Relaxed structures from a DFT study of a free-standing (010) film of 6 cation layers cut from polar orthorhombic (Pca21) Hf0.5Zr0.5O2; polar axis c, Hf and Zr in alternate planes, with 2 × (O replaced by 2 F) on each face per 27 Å² cell

They can include metastable forms, forms that only their symmetry keeps from distorting, and reference structures, such as a clean host or a free molecule. Many lattices were held, and may come from another functional. Learned potentials proposed many of the starting structures, and made any amorphous part.

A film (8 F, 6 Hf, 20 O and 6 Zr atoms), relaxed in r2SCAN+rVV10:
40
Lattice="5.0614 0 0 -0.0189 5.2481 0 0 0 29.4" pbc="T T F"
F 4.315 3.224 7.015
F 1.778 4.607 7.073
F 4.383 0.653 7.81
F 1.819 1.939 7.798
Zr 3.711 2.508 8.642
Hf 1.186 0.139 8.678
O 5.013 3.905 9.612
O 2.469 3.987 9.619
O 4.989 1.405 10.042
O 2.445 1.243 10.052
Hf 1.22 2.796 10.992
Zr 3.741 5.099 11.004
O 3.085 3.283 11.955
O 0.563 4.552 11.981
O 3.111 0.66 12.742
O 0.588 1.927 12.712
Hf 1.261 0.171 13.698
Zr 3.786 2.476 13.687
O -0.007 3.848 14.69
O 2.502 4.043 14.693
O 0 1.213 15.054
O 2.512 1.432 15.053
Hf 1.232 2.775 16.049
Zr 3.758 5.118 16.065
O 2.962 3.38 17.092
O 0.432 4.444 17.129
O 3.018 0.778 17.695
O 0.498 1.806 17.677
Hf 1.317 0.106 18.726
Zr 3.857 2.541 18.708
O 0.3 3.61 19.749
O 2.818 4.292 19.725
O 5.05 1.003 20.083
O 2.501 1.637 20.071
Zr 3.581 0.065 21.264
Hf 1.032 2.528 21.272
F 2.524 3.6 22.184
F 0.006 4.215 22.2
F 2.042 0.918 22.362
F 4.591 1.693 22.385

A film (8 F, 6 Hf, 20 O and 6 Zr atoms), relaxed in r2SCAN+rVV10:
40
Lattice="5.0614 0 0 -0.0189 5.2481 0 0 0 29.2" pbc="T T F"
F 1.927 3.794 7.019
O 4.49 4.463 7.128
F 5.043 1.728 7.381
F 2.439 1.242 7.478
Zr 3.584 3.048 8.015
Hf 0.913 5.244 8.175
O 2.437 4.281 9.441
O 4.982 3.692 9.483
O 0.354 1.036 9.855
F 2.892 1.708 9.868
Hf 1.249 2.776 10.793
Zr 3.87 5.136 10.806
O 2.975 3.399 11.822
O 0.439 4.397 11.895
O 2.973 0.755 12.401
O 0.457 1.828 12.411
Zr 3.79 2.51 13.442
Hf 1.27 0.153 13.48
O 0.008 3.811 14.514
O 2.522 4.089 14.507
O 0.022 1.185 14.819
O 2.533 1.466 14.799
Hf 1.25 2.762 15.848
Zr 3.781 5.13 15.866
O 2.948 3.398 16.903
O 0.417 4.422 16.946
O 2.993 0.801 17.467
O 0.474 1.784 17.451
Hf 1.324 0.099 18.518
Zr 3.865 2.551 18.497
O 0.322 3.602 19.539
O 2.841 4.306 19.514
O 0.003 1.001 19.879
O 2.517 1.646 19.865
Zr 3.59 0.073 21.06
Hf 1.041 2.526 21.068
F 2.532 3.607 21.974
F 0.013 4.215 21.99
F 2.048 0.922 22.159
F 4.597 1.695 22.181

A film (8 F, 6 Hf, 20 O and 6 Zr atoms), relaxed in r2SCAN+rVV10:
40
Lattice="5.0614 0 0 -0.0189 5.2481 0 0 0 29" pbc="T T F"
F 2.042 3.544 6.997
F 4.591 4.313 6.975
F 2.542 0.98 7.185
F 0.024 1.585 7.171
Zr 3.582 2.694 8.098
Hf 1.034 5.145 8.09
O -0.003 3.619 9.28
O 2.51 4.267 9.292
O 0.335 0.971 9.621
O 2.853 1.68 9.645
Hf 1.314 2.715 10.641
Zr 3.856 5.173 10.662
O 2.977 3.425 11.693
O 0.456 4.397 11.714
O 2.952 0.775 12.249
O 0.42 1.789 12.21
Hf 1.264 0.13 13.309
Zr 3.791 2.507 13.29
O 0.015 3.799 14.353
O 2.525 4.089 14.357
O 0.025 1.175 14.647
O 2.535 1.465 14.644
Hf 1.255 2.754 15.692
Zr 3.782 5.131 15.709
O 2.943 3.399 16.752
O 0.411 4.413 16.79
O 2.988 0.8 17.307
O 0.468 1.772 17.287
Zr 3.868 2.548 18.338
Hf 1.326 0.09 18.359
O 0.329 3.594 19.378
O 2.847 4.304 19.357
O 0.01 0.993 19.721
O 2.523 1.643 19.709
Zr 3.594 0.07 20.904
Hf 1.046 2.521 20.91
F 2.535 3.605 21.817
F 0.017 4.209 21.829
F 2.053 0.92 22.005
F 4.603 1.69 22.025

A film (8 F, 6 Hf, 20 O and 6 Zr atoms), relaxed in r2SCAN+rVV10:
40
Lattice="5.0614 0 0 -0.0189 5.2481 0 0 0 29.2" pbc="T T F"
F 2.273 3.664 7.011
F 4.822 4.204 7.007
F 2.58 1.169 7.417
F 0.065 1.414 7.428
Zr 3.746 2.788 8.208
Hf 1.207 5.061 8.209
O 0.472 3.36 9.238
O 2.992 4.524 9.217
O 0.565 0.698 9.909
O 3.073 1.942 9.918
Zr 3.775 0.141 10.894
Hf 1.235 2.452 10.902
O 2.49 3.827 11.892
O 5.037 4.019 11.89
O 2.506 1.204 12.262
O 5.053 1.397 12.268
Hf 1.228 5.071 13.249
Zr 3.768 2.772 13.258
O 3.052 4.565 14.231
O 0.537 3.336 14.262
O 0.546 0.712 14.938
O 3.061 1.941 14.969
Zr 3.778 0.148 15.942
Hf 1.238 2.448 15.952
O 2.496 3.829 16.938
O 5.044 4.021 16.932
O 2.499 1.203 17.309
O 5.047 1.395 17.31
Zr 3.766 2.765 18.306
Hf 1.226 5.076 18.298
O 0.556 3.323 19.292
O 3.064 4.567 19.282
O 0.482 0.737 19.963
O 3.002 1.9 19.984
Zr 3.756 0.164 20.993
Hf 1.217 2.437 20.992
F 2.571 3.794 21.784
F 0.057 4.039 21.772
F 2.283 1.041 22.189
F 4.832 1.581 22.193
